Relaxed crystal structures

Ce2OsSi3 (Fmmm), relaxed in r2SCAN:
{"group": "Fmmm", "cell": {"a": 8.274, "b": 8.23, "c": 14.226}, "sites": [["Ce", "8f", 0.25, 0.25, 0.25], ["Ce", "8g", 0.243, 0, 0], ["Os", "8i", 0, 0, 0.1677], ["Si", "8i", 0, 0, 0.334], ["Si", "16m", 0, 0.2486, 0.4163]]}

TiCrSi4 (P2), relaxed in r2SCAN:
{"group": "P2", "cell": {"a": 4.56, "b": 12.728, "c": 4.575, "beta": 119.59}, "sites": [["Ti", "1a", 0, 0, 0], ["Ti", "1a", 0, 0.4967, 0], ["Ti", "1c", 0.5, 0.6634, 0], ["Cr", "1b", 0, 0.3279, 0.5], ["Cr", "1b", 0, 0.8339, 0.5], ["Cr", "1c", 0.5, 0.165, 0], ["Si", "2e", 0.1743, 0.1662, 0.3432], ["Si", "2e", 0.1787, 0.6677, 0.3427], ["Si", "2e", 0.3353, 0.4937, 0.6559], ["Si", "2e", 0.3352, 0.8324, 0.171], ["Si", "2e", 0.3401, 0.328, 0.1699], ["Si", "2e", 0.3401, 0.9986, 0.6619]]}

Sr2NiSi3 (P-62m), relaxed in r2SCAN:
{"group": "P-62m", "cell": {"a": 10.927, "c": 3.832}, "sites": [["Sr", "3f", 0.2837, 0, 0], ["Sr", "3f", 0.6156, 0, 0], ["Ni", "1a", 0, 0, 0], ["Ni", "2c", "1/3", "2/3", 0], ["Si", "3g", 0.8712, 0, 0.5], ["Si", "6k", 0.2156, 0.5311, 0.5]]}
